Relaxed surfaces of ZnCoMn5N7 (Cm)

Miller indices refer to the conventional cell with roughly a = 9.3 Å, b = 4.1 Å, c = 6.6 Å, beta = 98.1°. A slab's termination, or an adsorbate's site, needn't be the most stable one. Unless it was free, the lattice is the bulk crystal's, which may come from another functional.

A (10-1) slab (8 Co, 40 Mn, 56 N and 8 Zn atoms), relaxed in r2SCAN with the first 44 atoms held:
112
Lattice="4.161 0 0 0 21.0452 0 0 0 25.3779" pbc="T T F"
N 2.08 4.089 10.54
N 2.08 14.612 10.54
Mn 2.08 2.048 10.908
N 0 2.112 10.862
N 0 12.634 10.862
Mn 2.08 12.571 10.908
Zn 0 0.008 11.264
N 2.08 0.018 11.276
Zn 0 10.53 11.264
N 2.08 10.541 11.276
N 0 8.411 11.641
N 0 18.933 11.641
Mn 2.08 8.481 11.671
Mn 2.08 19.004 11.671
N 2.08 6.437 11.975
Mn 0 6.461 12.046
Mn 0 16.984 12.046
N 2.08 16.96 11.975
N 0 4.454 12.476
Mn 2.08 4.454 12.488
N 0 14.977 12.476
Mn 2.08 14.977 12.488
Co 0 2.444 12.89
N 2.08 2.442 12.907
Co 0 12.966 12.89
N 2.08 12.964 12.907
Mn 2.08 0.432 13.295
Mn 2.08 10.955 13.295
N 0 0.474 13.415
N 0 10.996 13.415
N 2.08 9.019 13.737
N 2.08 19.541 13.737
Mn 0 8.955 13.783
Mn 0 19.478 13.783
Zn 2.08 6.915 14.139
Zn 2.08 17.437 14.139
N 0 6.925 14.151
N 0 17.447 14.151
N 2.08 4.795 14.516
Mn 0 4.865 14.546
N 2.08 15.318 14.516
Mn 0 15.388 14.546
N 0 2.822 14.85
N 0 13.344 14.85
Co 0 9.45 7.215
N 2.08 9.559 7.213
Co 0 19.973 7.215
N 2.08 20.082 7.213
Mn 2.08 7.63 7.598
Mn 2.08 18.153 7.598
N 0 7.57 7.703
N 0 18.092 7.703
N 2.08 5.686 8.041
N 2.08 16.208 8.041
Mn 0 5.611 8.073
Mn 0 16.134 8.073
Zn 2.08 3.61 8.282
Zn 2.08 14.132 8.282
N 0 3.629 8.463
N 0 14.151 8.463
Mn 0 1.592 8.803
Mn 0 12.115 8.803
N 2.08 1.572 8.922
N 2.08 12.094 8.922
N 0 10.133 9.121
Mn 2.08 10.135 9.064
N 0 20.656 9.121
Mn 2.08 20.658 9.064
Mn 0 8.05 9.633
Mn 0 18.572 9.633
N 2.08 8.08 9.695
N 2.08 18.602 9.695
Co 2.08 6.052 10.021
Co 2.08 16.575 10.021
N 0 6.066 10.085
N 0 16.588 10.085
Mn 0 4.023 10.413
Mn 0 14.546 10.413
Mn 2.08 2.849 14.942
Mn 2.08 13.371 14.942
N 2.08 0.842 15.28
N 2.08 11.364 15.28
Mn 0 0.855 15.353
Mn 0 11.378 15.353
N 0 9.333 15.723
N 0 19.856 15.723
Co 2.08 9.348 15.77
Co 2.08 19.871 15.77
Mn 0 7.288 16.244
Mn 0 17.81 16.244
N 2.08 7.275 16.311
N 2.08 17.797 16.311
N 0 5.317 16.467
N 0 15.84 16.467
Mn 2.08 5.271 16.615
Mn 2.08 15.794 16.615
N 2.08 3.269 16.951
N 2.08 13.791 16.951
Zn 0 3.293 17.111
Zn 0 13.816 17.111
N 0 1.211 17.331
N 0 11.733 17.331
Mn 2.08 1.284 17.394
Mn 2.08 11.806 17.394
Mn 0 9.787 17.701
N 2.08 9.846 17.724
Mn 0 20.31 17.701
N 2.08 20.369 17.724
N 0 7.874 18.139
N 0 18.397 18.139
Mn 2.08 7.948 18.163
Mn 2.08 18.471 18.163

A (100) slab (6 Co, 30 Mn, 42 N and 6 Zn atoms), relaxed in r2SCAN with the first 28 atoms held:
84
Lattice="4.161 0 0 0 13.2508 0 0 0 27.335" pbc="T T F"
Zn 0 0.011 11.709
N 2.08 0.026 11.706
Zn 0 6.636 11.709
N 2.08 6.651 11.706
Mn 2.08 1.984 12.35
Mn 2.08 8.61 12.35
N 0 2.109 12.373
N 0 8.734 12.373
Mn 0 3.981 13.024
N 2.08 3.97 13.018
Mn 0 10.606 13.024
N 2.08 10.595 13.018
N 0 5.91 13.736
Mn 2.08 5.971 13.69
N 0 12.536 13.736
Mn 2.08 12.596 13.69
N 2.08 1.405 14.249
N 2.08 8.031 14.249
Mn 0 1.414 14.327
Mn 0 8.039 14.327
N 0 3.344 14.979
Co 2.08 3.331 14.969
N 0 9.97 14.979
Co 2.08 9.956 14.969
N 2.08 5.219 15.615
Mn 0 5.293 15.629
N 2.08 11.845 15.615
Mn 0 11.918 15.629
Zn 2.08 6.139 7.101
Zn 2.08 12.765 7.101
N 0 6.135 7.21
N 0 12.76 7.21
Mn 0 1.304 7.898
N 2.08 1.442 7.875
Mn 0 7.929 7.898
N 2.08 8.067 7.875
N 0 3.299 8.529
Mn 2.08 3.281 8.491
N 0 9.924 8.529
Mn 2.08 9.906 8.491
Mn 0 5.235 9.015
Mn 0 11.86 9.015
N 2.08 5.215 9.108
N 2.08 11.841 9.108
N 0 0.687 9.7
N 0 7.312 9.7
Mn 2.08 0.72 9.777
Mn 2.08 7.345 9.777
Co 0 2.647 10.393
Co 0 9.272 10.393
N 2.08 2.63 10.463
N 2.08 9.255 10.463
N 0 4.53 10.99
Mn 2.08 4.595 11.036
N 0 11.155 10.99
Mn 2.08 11.22 11.036
N 0 0.716 16.277
Zn 2.08 0.67 16.302
N 0 7.341 16.277
Zn 2.08 7.295 16.302
Mn 0 2.643 16.923
N 2.08 2.804 16.893
Mn 0 9.268 16.923
N 2.08 9.429 16.893
N 0 4.686 17.542
N 0 11.311 17.542
Mn 2.08 4.642 17.551
Mn 2.08 11.268 17.551
Mn 0 0.021 18.432
N 2.08 0.008 18.391
Mn 0 6.646 18.432
N 2.08 6.633 18.391
N 0 2.016 18.836
N 0 8.641 18.836
Mn 2.08 2.056 18.873
Mn 2.08 8.682 18.873
N 2.08 3.89 19.443
N 2.08 10.515 19.443
Co 0 3.919 19.506
Co 0 10.545 19.506
Mn 2.08 5.702 20.111
Mn 2.08 12.327 20.111
N 0 5.729 20.155
N 0 12.354 20.155
